Relaxed point defects in Ta2Ir2SiGe (P-4m2)

Each is one defect in a periodic cell, named by the atoms that it adds and removes. Nearby atoms may have rearranged, and its site needn't be the most stable one. Unless it was free, the lattice is the bulk crystal's, which may come from another functional.

Ir in place of one Ta atom (Ge8Ir17Si8Ta15, charge -5, atomic moments summing to 0.8 μB), relaxed in r2SCAN:
48
Lattice="0 8.4131 -5.953 8.4131 0 -5.953 -8.4131 0 -5.953" pbc="T T T"
Ir -1.252 8.409 -15.757
Ge 2.007 6.404 -14.873
Ir -2.107 4.201 -13.353
Ir 2.115 4.212 -13.379
Ir -6.294 8.412 -13.376
Si 0.013 8.411 -11.978
Si 0.013 -0.001 -11.867
Si -4.206 4.208 -11.906
Si 0.003 4.234 -11.922
Ta -2.101 6.322 -11.885
Ta 2.084 6.311 -11.913
Ta 6.3 6.341 -11.893
Si -4.219 8.412 -11.897
Si 4.206 8.411 -11.908
Ir 0.041 2.277 -10.54
Ir 4.183 6.275 -10.455
Ir 4.195 2.115 -10.432
Ir -4.218 6.298 -10.433
Ir -0.001 6.323 -10.421
Ta 4.171 -0.001 -8.938
Ge 2.006 2.005 -8.92
Ge -6.294 2.091 -8.926
Ge 6.304 2.108 -8.919
Ge -2.055 2.159 -8.93
Ta -8.399 4.2 -8.925
Ta -4.218 4.216 -8.928
Ta 0.013 4.211 -8.925
Ta 4.197 4.196 -8.928
Ge 6.356 6.248 -8.929
Ge -2.109 6.301 -8.92
Ge 2.121 6.317 -8.926
Ir -2.122 8.412 -7.454
Ir -2.109 4.211 -7.402
Ir 2.116 4.199 -7.427
Ir -2.203 0.001 -7.256
Ir 2.215 0 -7.315
Ta -6.307 2.1 -5.956
Ta 2.084 2.101 -5.959
Si -4.206 4.201 -5.953
Si 0.003 4.175 -5.969
Ta 2.107 6.311 -5.957
Ta -2.101 2.091 -5.932
Ta 6.299 2.07 -5.94
Ir 0.042 6.134 -4.588
Ir -0.002 2.089 -4.468
Ir 4.182 2.138 -4.502
Ta -0.002 -0.001 -2.964
Ta 4.281 0 -3.032

Ir in place of one Ge atom (Ge7Ir17Si8Ta16, charge +1), relaxed in r2SCAN:
48
Lattice="0 8.4131 -5.953 8.4131 0 -5.953 -8.4131 0 -5.953" pbc="T T T"
Ir -2.119 4.207 -13.38
Ir 2.104 4.2 -13.375
Ir -2.088 8.401 -13.382
Ir 6.296 8.403 -13.38
Ir 2.104 8.398 -13.333
Si -4.196 4.215 -11.893
Si -0.011 4.212 -11.924
Ta -6.31 6.317 -11.899
Ta -2.102 6.305 -11.909
Ta 2.103 6.299 -11.903
Si -4.19 8.398 -11.923
Si -0.007 8.397 -11.894
Si 4.218 8.397 -11.895
Ir -0.032 2.098 -10.497
Ir -4.202 6.319 -10.438
Ir -0.002 6.294 -10.438
Ir 4.21 6.293 -10.439
Ta 0.002 0.003 -8.935
Ge -6.307 2.097 -8.922
Ge -2.111 2.097 -8.938
Ir 2.106 2.105 -8.94
Ta -4.203 4.206 -8.929
Ta 0.007 4.193 -8.934
Ta 4.2 4.189 -8.935
Ta 8.411 4.206 -8.929
Ge -6.307 6.298 -8.924
Ge -2.101 6.304 -8.935
Ge 2.107 6.312 -8.923
Ge 6.309 6.3 -8.934
Ta -0.001 8.406 -8.929
Ta 4.209 8.405 -8.929
Ir -6.309 0 -7.422
Ir -2.086 4.208 -7.43
Ir 2.104 4.22 -7.372
Ta -6.306 2.099 -5.979
Ta -2.082 2.099 -5.966
Ta 6.292 2.099 -5.964
Si -4.191 4.213 -5.97
Ta -2.104 6.305 -5.956
Si -0.012 8.398 -5.971
Ta 2.104 2.1 -5.912
Si -0.007 4.214 -5.94
Ir -4.164 2.098 -4.549
Ir 0.009 2.1 -4.48
Ir 4.201 2.1 -4.479
Ir -0.005 6.317 -4.484
Ta -4.209 0.007 -2.983
Ge -2.09 2.097 -2.984

Ir in place of one Ge atom (Ge7Ir17Si8Ta16, charge +3, atomic moments summing to 1.9 μB), loosely relaxed in r2SCAN:
48
Lattice="0 8.4131 -5.953 8.4131 0 -5.953 -8.4131 0 -5.953" pbc="T T T"
Ta -0.039 8.371 -14.887
Ir -2.105 4.204 -13.368
Ir 2.103 4.216 -13.387
Ir -2.102 8.405 -13.369
Ir 6.309 8.406 -13.367
Ta -2.085 2.099 -11.892
Si -4.191 4.202 -11.897
Si 0.003 4.216 -11.92
Ta -2.103 6.305 -11.909
Ta 2.103 6.328 -11.927
Si -4.204 8.395 -11.919
Si -0.012 8.41 -11.897
Si 4.223 8.409 -11.896
Ir 4.208 6.305 -10.45
Ir 0.042 2.097 -10.439
Ir -4.202 6.308 -10.448
Ir -0.001 6.306 -10.45
Ge -2.094 2.098 -8.922
Ir 2.105 2.105 -8.933
Ge 6.308 2.096 -8.924
Ta -4.201 4.207 -8.931
Ta -0.033 4.238 -8.931
Ta 4.241 4.236 -8.932
Ge -6.306 6.31 -8.941
Ge -2.099 6.302 -8.933
Ge 2.106 6.299 -8.941
Ge 6.308 6.299 -8.933
Ta -4.166 8.373 -8.934
Ta -0.003 8.404 -8.931
Ta 4.211 8.404 -8.931
Ir 2.104 0.047 -7.432
Ir -2.1 4.206 -7.416
Ir 2.103 4.163 -7.419
Ir 2.103 8.397 -7.434
Ta -6.308 2.099 -6.04
Si -4.205 4.216 -5.967
Ta -2.103 6.305 -5.956
Ta 2.103 6.289 -5.969
Si 0.002 8.394 -5.967
Ta -2.118 2.099 -5.941
Ta 2.105 2.102 -5.866
Si -0.011 4.201 -5.944
Ir -4.243 2.098 -4.49
Ir -0.01 2.1 -4.475
Ir 4.22 2.099 -4.473
Ir -0.004 6.306 -4.495
Ge 2.107 2.097 -2.976
Ta -0.004 4.206 -2.978

Ir in place of one Ge atom (Ge7Ir17Si8Ta16, charge +2, atomic moments summing to 1 μB), relaxed in r2SCAN:
48
Lattice="0 8.4131 -5.953 8.4131 0 -5.953 -8.4131 0 -5.953" pbc="T T T"
Ta -0.012 8.398 -14.886
Ir -2.111 4.204 -13.379
Ir 2.104 4.21 -13.389
Ir -2.096 8.405 -13.379
Ir 6.303 8.406 -13.379
Si -4.19 4.207 -11.895
Si -0.003 4.216 -11.921
Ta -2.103 6.305 -11.909
Ta 2.103 6.311 -11.911
Si -4.199 8.394 -11.92
Si -0.013 8.405 -11.897
Si 4.223 8.404 -11.897
Ir 0.01 2.098 -10.472
Ir -4.203 6.314 -10.437
Ir -0.002 6.299 -10.439
Ir 4.208 6.299 -10.439
Ge -2.098 2.098 -8.937
Ir 2.105 2.106 -8.933
Ta -4.201 4.207 -8.931
Ta -0.006 4.21 -8.931
Ta 4.214 4.21 -8.932
Ge -6.307 6.305 -8.926
Ge -2.1 6.303 -8.933
Ge 2.106 6.3 -8.927
Ge 6.309 6.3 -8.933
Ta -4.194 8.4 -8.934
Ta -0.003 8.404 -8.932
Ta 4.211 8.404 -8.931
Ir 2.103 0.012 -7.4
Ir -2.094 4.206 -7.426
Ir 2.104 4.196 -7.387
Ir 2.104 8.401 -7.437
Ta -6.307 2.098 -6.026
Ta -2.103 2.099 -5.957
Ta 6.312 2.099 -5.956
Si -4.2 4.217 -5.968
Ta -2.103 6.306 -5.956
Ta 2.104 6.306 -5.953
Si -0.004 8.394 -5.968
Ta 2.105 2.101 -5.882
Si -0.012 4.207 -5.942
Ir -4.21 2.099 -4.521
Ir -0.005 2.099 -4.473
Ir 4.216 2.099 -4.471
Ir -0.003 6.313 -4.484
Ge -2.102 2.097 -2.985
Ge 2.107 2.096 -2.977
Ta -0.003 4.206 -2.978

Ir in place of one Si atom (Ge8Ir17Si7Ta16, charge +1), loosely relaxed in r2SCAN:
48
Lattice="0 8.4131 -5.953 8.4131 0 -5.953 -8.4131 0 -5.953" pbc="T T T"
Ta 0 8.411 -14.863
Ir -2.112 4.193 -13.359
Ir 2.11 4.192 -13.359
Ir -6.238 8.411 -13.43
Ir -2.087 8.412 -13.37
Ir 2.089 8.412 -13.369
Ir 6.247 8.411 -13.423
Si 0.002 4.221 -11.907
Ta -2.105 6.308 -11.912
Ta 2.104 6.307 -11.912
Si -4.188 8.411 -11.917
Si 0.001 8.411 -11.911
Si 4.193 8.411 -11.918
Ir -4.219 6.302 -10.464
Ir 0.001 6.324 -10.454
Ir 4.218 6.3 -10.464
Ir 0.001 2.165 -10.399
Ge -2.117 6.297 -8.951
Ge 2.12 6.297 -8.95
Ge -2.112 2.116 -8.921
Ge 2.116 2.117 -8.921
Ta -4.207 4.206 -8.935
Ta -0.001 4.227 -8.923
Ta 4.207 4.206 -8.935
Ge -6.298 6.292 -8.921
Ge 6.301 6.293 -8.921
Ta -4.228 8.412 -8.948
Ir -2.112 4.217 -7.407
Ir 2.109 4.218 -7.407
Ta -6.308 2.101 -5.961
Ta -2.104 2.103 -5.958
Ta 2.104 2.104 -5.959
Ta 6.307 2.106 -5.958
Si -4.206 4.204 -5.959
Si 0.002 4.189 -5.954
Si 4.207 4.206 -5.959
Ta -2.106 6.304 -5.957
Ta 2.105 6.308 -5.96
Ir -4.219 2.11 -4.511
Ir 0.001 2.087 -4.501
Ir 4.219 2.112 -4.512
Ir 0.001 6.244 -4.444
Ta 0.003 -0.001 -3.006
Ta 4.231 -0.001 -2.997
Ge -2.116 2.111 -2.998
Ge 2.119 2.112 -2.997
Ta -0.002 4.184 -2.969
Ir 0.001 0 -0.008

Ir in place of one Si atom (Ge8Ir17Si7Ta16, charge +3, atomic moments summing to 1.9 μB), loosely relaxed in r2SCAN:
48
Lattice="0 8.4131 -5.953 8.4131 0 -5.953 -8.4131 0 -5.953" pbc="T T T"
Ge 2.108 6.304 -14.868
Ta 4.205 8.411 -14.87
Ta -0.007 8.412 -14.793
Ir -2.116 4.203 -13.362
Ir 2.1 4.204 -13.364
Ir -6.335 8.41 -13.363
Ir -2.118 8.411 -13.35
Ir 6.304 8.41 -13.375
Ir 2.098 8.411 -13.348
Ta 2.138 2.146 -11.901
Si -0.006 4.209 -11.91
Si 4.203 4.205 -11.903
Ta -2.115 6.304 -11.902
Ta 2.1 6.304 -11.902
Ta 6.261 6.267 -11.904
Si -4.207 8.41 -11.895
Si -0.006 8.41 -11.903
Si 4.194 8.41 -11.895
Ir -0.008 6.304 -10.456
Ir -0.005 2.094 -10.435
Ir -4.215 6.304 -10.442
Ir 4.2 6.305 -10.441
Ta -0.013 8.411 -9.012
Ge -2.123 2.101 -8.916
Ge 2.109 2.102 -8.915
Ge 6.3 2.113 -8.936
Ta -4.214 4.205 -8.926
Ta -0.008 4.196 -8.937
Ta 4.199 4.205 -8.926
Ta 8.405 4.214 -8.937
Ge -2.113 6.294 -8.935
Ge 2.097 6.294 -8.936
Ge 6.291 6.305 -8.916
Ta 4.186 8.411 -8.913
Ir -2.116 4.206 -7.41
Ir 2.1 4.205 -7.411
Ta 6.262 2.14 -5.95
Si -0.007 4.197 -5.957
Ir 8.4 0 -5.949
Ta -2.115 2.105 -5.95
Ta 2.099 2.105 -5.949
Si 4.203 4.202 -5.95
Ta 2.139 6.262 -5.949
Ir -4.215 2.107 -4.49
Ir -0.009 2.106 -4.502
Ir 4.2 2.106 -4.489
Ir -0.005 6.318 -4.484
Ge 2.096 2.112 -2.983

Ir in place of one Si atom (Ge8Ir17Si7Ta16, charge +2, atomic moments summing to 0.9 μB), loosely relaxed in r2SCAN:
48
Lattice="0 8.4131 -5.953 8.4131 0 -5.953 -8.4131 0 -5.953" pbc="T T T"
Ge 2.11 6.298 -14.867
Ta 4.186 8.411 -14.886
Ta -0.007 8.411 -14.811
Ir -2.116 4.194 -13.352
Ir 2.101 4.197 -13.353
Ir -6.299 8.411 -13.395
Ir 6.265 8.41 -13.411
Ir -2.112 8.411 -13.347
Ir 2.091 8.411 -13.347
Ta 2.111 2.119 -11.901
Si -0.007 4.212 -11.897
Si 4.203 4.206 -11.903
Ta -2.115 6.302 -11.903
Ta 2.101 6.304 -11.902
Ta 6.29 6.298 -11.904
Si -4.204 8.41 -11.907
Si -0.007 8.41 -11.903
Si 4.191 8.41 -11.908
Ir -4.223 6.303 -10.454
Ir -0.008 6.31 -10.458
Ir 4.208 6.305 -10.451
Ir -0.005 2.13 -10.401
Ta -0.012 8.411 -8.994
Ge -2.123 2.108 -8.913
Ge 2.11 2.109 -8.912
Ge 6.294 2.115 -8.94
Ta -4.213 4.205 -8.926
Ta -0.007 4.213 -8.922
Ta 4.2 4.205 -8.926
Ta 8.406 4.197 -8.923
Ge -2.12 6.292 -8.939
Ge 2.105 6.293 -8.937
Ge 6.29 6.299 -8.914
Ta 4.202 8.411 -8.926
Ir -2.116 4.215 -7.399
Ir 2.101 4.212 -7.399
Ta 6.291 2.111 -5.951
Ir 8.397 0 -5.95
Ta -2.115 2.106 -5.95
Ta 2.101 2.105 -5.949
Si -0.007 4.194 -5.944
Si 4.203 4.202 -5.95
Ta 2.112 6.29 -5.949
Ir -4.224 2.109 -4.501
Ir -0.008 2.099 -4.504
Ir 4.209 2.106 -4.498
Ir -0.006 6.28 -4.45
Ge 2.104 2.114 -2.985

Ge in place of one Ta atom (Ge9Ir16Si8Ta15, charge +2, atomic moments summing to 0.7 μB), relaxed in r2SCAN:
48
Lattice="0 8.4131 -5.953 8.4131 0 -5.953 -8.4131 0 -5.953" pbc="T T T"
Ta -4.175 8.412 -14.886
Ta 4.12 8.412 -14.888
Ir 2.07 4.2 -13.375
Ir -6.307 8.412 -13.384
Ir -2.011 8.412 -13.383
Ir 1.952 8.412 -13.383
Ir 6.252 8.412 -13.384
Si -0.024 4.182 -11.92
Ta -2.109 6.293 -11.919
Ta 2.056 6.293 -11.92
Ta 6.276 6.316 -11.926
Si -4.195 8.411 -11.926
Si 4.14 8.41 -11.929
Ir -0.027 2.061 -10.479
Ir -4.227 6.326 -10.472
Ir 4.174 6.326 -10.472
Ir -0.027 6.293 -10.447
Ge -0.039 0.004 -9.069
Ge -2.144 2.122 -8.943
Ge 2.092 2.122 -8.942
Ge 6.279 2.096 -8.942
Ta -4.234 4.206 -8.95
Ta -0.026 4.174 -8.943
Ta 4.18 4.205 -8.95
Ta 8.387 4.238 -8.942
Ge -6.321 6.287 -8.942
Ge -2.134 6.312 -8.942
Ge 2.081 6.313 -8.943
Ge 6.269 6.286 -8.943
Ir -2.123 4.211 -7.422
Ir 2.07 4.211 -7.422
Ir 6.291 4.2 -7.422
Si -0.027 8.409 -6.056
Ta -6.329 2.095 -5.973
Ta -2.109 2.118 -5.966
Ta 2.055 2.118 -5.967
Ta 6.275 2.095 -5.973
Si -4.23 4.204 -5.975
Si -0.024 4.229 -5.964
Si 4.182 4.203 -5.974
Ta 2.083 6.316 -5.973
Si -0.021 0 -5.821
Ir -4.227 2.085 -4.519
Ir -0.027 2.12 -4.493
Ir 4.174 2.085 -4.519
Ir -0.026 6.354 -4.526
Ta -0.028 0 -2.97
Ge 2.082 2.096 -2.99

Ge in place of one Ir atom (Ge9Ir15Si8Ta16, charge -1), loosely relaxed in r2SCAN:
48
Lattice="0 8.4131 -5.953 8.4131 0 -5.953 -8.4131 0 -5.953" pbc="T T T"
Ge 2.097 6.331 -14.857
Ge -2.055 6.369 -14.884
Ir 2.102 4.205 -13.351
Ir -2.102 4.256 -13.415
Ir -6.293 8.402 -13.359
Ir 2.14 8.407 -13.31
Si 0.008 4.291 -11.975
Si -4.224 4.244 -11.89
Si 4.22 4.195 -11.884
Ta -6.287 6.305 -11.896
Ta -2.091 6.321 -11.908
Ta 2.121 6.299 -11.887
Si 0.021 8.392 -11.912
Si 4.194 8.37 -11.887
Ta 2.045 2.089 -11.838
Ge -0.31 2.1 -10.897
Ir -4.211 2.107 -10.393
Ir 0.016 6.249 -10.448
Ir -4.19 6.3 -10.433
Ir 4.224 6.317 -10.43
Ir -8.386 6.368 -10.45
Ta 0.052 0.243 -9.034
Ta 0.028 3.965 -9.026
Ta -4.18 0.006 -8.904
Ge -6.298 2.099 -8.888
Ge 2.117 2.086 -8.886
Ta -8.398 4.237 -8.948
Ta -4.196 4.205 -8.894
Ta 4.192 4.21 -8.931
Ge -2.061 6.249 -8.927
Ge 2.095 6.279 -8.91
Ta -4.209 8.403 -8.925
Ta 0.021 8.379 -8.948
Ge -2.07 2.119 -8.844
Ir -2.092 8.37 -7.457
Ir -2.082 0.022 -7.384
Ir -2.098 4.2 -7.369
Ir 2.125 4.195 -7.367
Ta 6.014 2.108 -6.168
Si 0.015 4.221 -5.958
Si 0.04 8.318 -6.025
Si -4.186 0.004 -5.937
Ta -2.097 2.105 -5.916
Ta 2.118 2.099 -5.922
Ta -2.086 6.31 -5.947
Ir -4.189 2.099 -4.462
Ir 0.022 2.101 -4.467
Ge -2.08 2.101 -3.015

Ge in place of one Ir atom (Ge9Ir15Si8Ta16, charge -3), relaxed in r2SCAN:
48
Lattice="0 8.4131 -5.953 8.4131 0 -5.953 -8.4131 0 -5.953" pbc="T T T"
Ta 0.001 4.25 -14.897
Ge -2.046 6.366 -14.876
Ge 2.052 6.366 -14.876
Ta -4.21 8.409 -14.855
Ta 4.211 8.409 -14.855
Ir -2.106 4.233 -13.372
Ir 2.107 4.234 -13.37
Ir -6.306 8.384 -13.37
Ir 6.307 8.384 -13.371
Ir -2.118 8.407 -13.316
Ir 2.118 8.409 -13.318
Si 0.003 4.296 -11.976
Si -4.232 4.214 -11.891
Si 4.236 4.215 -11.888
Ta -6.3 6.307 -11.893
Ta -2.111 6.307 -11.892
Ta 2.114 6.309 -11.893
Ta 6.303 6.31 -11.892
Si -4.177 8.399 -11.888
Si 0.003 8.38 -11.921
Si 4.181 8.4 -11.89
Ge -0.005 2.098 -10.952
Ir 0.002 6.242 -10.473
Ir -4.206 6.306 -10.419
Ir 4.209 6.31 -10.419
Ta -0.002 0.427 -9.009
Ge 2.163 2.1 -8.955
Ta -0.002 3.777 -9.01
Ge -6.341 2.1 -8.892
Ge -2.164 2.1 -8.947
Ge 6.345 2.101 -8.894
Ta -4.21 4.208 -8.902
Ta 4.211 4.208 -8.903
Ge -2.047 6.249 -8.923
Ge 2.053 6.249 -8.923
Ta 0.001 8.367 -8.944
Ir -2.118 4.21 -7.364
Ir 2.118 4.207 -7.366
Ta -6.165 2.102 -5.966
Ta 6.159 2.102 -5.971
Si 0.002 4.235 -5.967
Si 0.004 8.316 -6.027
Ta -2.072 2.102 -5.948
Ta 2.073 2.102 -5.949
Ir -4.107 2.102 -4.464
Ir 0.001 2.102 -4.45
Ir 4.108 2.102 -4.465
Ir 0.002 6.376 -4.521

Ge in place of one Ir atom (Ge9Ir15Si8Ta16, charge -2, atomic moments summing to 0.7 μB), relaxed in r2SCAN:
48
Lattice="0 8.4131 -5.953 8.4131 0 -5.953 -8.4131 0 -5.953" pbc="T T T"
Ta 0 4.256 -14.908
Ge -2.047 6.369 -14.876
Ge 2.051 6.369 -14.876
Ta -4.209 8.403 -14.855
Ta 4.21 8.403 -14.854
Ir -2.106 4.229 -13.374
Ir 2.106 4.229 -13.373
Ir -6.307 8.387 -13.373
Ir 6.307 8.388 -13.374
Ir -2.108 8.408 -13.319
Ir 2.108 8.409 -13.32
Si 0.002 4.3 -11.988
Si -4.234 4.216 -11.888
Si 4.237 4.217 -11.886
Ta -6.299 6.31 -11.892
Ta -2.113 6.306 -11.892
Ta 2.114 6.307 -11.892
Ta 6.301 6.311 -11.892
Si -4.176 8.397 -11.886
Si 0.002 8.376 -11.914
Si 4.179 8.398 -11.888
Ge -0.001 2.101 -10.961
Ir 0.001 6.232 -10.471
Ir -4.207 6.307 -10.419
Ir 4.208 6.309 -10.419
Ta -0.001 0.448 -8.981
Ta -0.002 3.757 -8.979
Ta 0 8.361 -8.954
Ge -2.188 2.101 -8.917
Ge 2.189 2.1 -8.922
Ta -4.21 4.214 -8.902
Ta 4.211 4.214 -8.901
Ge -2.048 6.246 -8.924
Ge 2.052 6.246 -8.924
Ir -2.108 4.209 -7.366
Ir 2.108 4.207 -7.367
Ta -6.154 2.101 -6.003
Ta 6.153 2.101 -6.005
Si 0.002 4.238 -5.96
Si 0.002 8.314 -6.037
Ta -2.076 2.102 -5.939
Ta 2.077 2.102 -5.939
Ir -4.12 2.102 -4.465
Ir 0.001 2.102 -4.455
Ir 4.122 2.102 -4.466
Ir 0.001 6.386 -4.518
Ge -2.067 2.1 -2.952
Ge 2.071 2.1 -2.952

Si in place of one Ir atom (Ge8Ir15Si9Ta16, charge -5), relaxed in r2SCAN:
48
Lattice="0 8.4131 -5.953 8.4131 0 -5.953 -8.4131 0 -5.953" pbc="T T T"
Ta 0 4.205 -14.87
Ge -2.074 6.314 -14.887
Ge 2.079 6.314 -14.887
Ir -2.102 4.223 -13.368
Ir 2.102 4.224 -13.367
Ir -6.311 8.393 -13.366
Ir 6.311 8.394 -13.367
Ta -2.097 6.32 -11.921
Ta 2.098 6.321 -11.921
Si 0.002 0.08 -11.839
Ta -2.071 2.102 -11.84
Ta 2.073 2.102 -11.842
Si 0.002 4.122 -11.839
Si 0.001 2.101 -10.485
Ir -4.205 6.308 -10.453
Ir 4.207 6.309 -10.452
Ir 0.001 6.371 -10.486
Ta 0 0.07 -9.03
Ge -2.015 2.1 -9.02
Ge 2.018 2.101 -9.021
Ta -0.001 4.132 -9.031
Ta -4.218 0.005 -8.923
Ta 4.218 0.004 -8.923
Ge -6.331 2.101 -8.895
Ge 6.333 2.1 -8.895
Ta -4.218 4.2 -8.924
Ta 4.218 4.199 -8.923
Ge -2.073 6.3 -8.933
Ge 2.078 6.3 -8.933
Ir -2.129 0.003 -7.414
Ir 2.129 0.004 -7.416
Ir -2.129 4.2 -7.415
Ir 2.128 4.199 -7.417
Si -4.202 0.014 -5.958
Si 0.002 0.013 -5.998
Si 4.205 0.016 -5.959
Ta -2.096 2.103 -5.977
Ta 2.096 2.103 -5.977
Si -4.202 4.187 -5.958
Si 0.002 4.189 -5.999
Si 4.206 4.185 -5.959
Ta -2.097 6.296 -5.968
Ta 2.098 6.294 -5.968
Ir -4.138 2.102 -4.466
Ir 0 2.102 -4.495
Ir 4.138 2.102 -4.466
Ir 0.001 6.247 -4.534
Ta 0 -0.001 -2.962
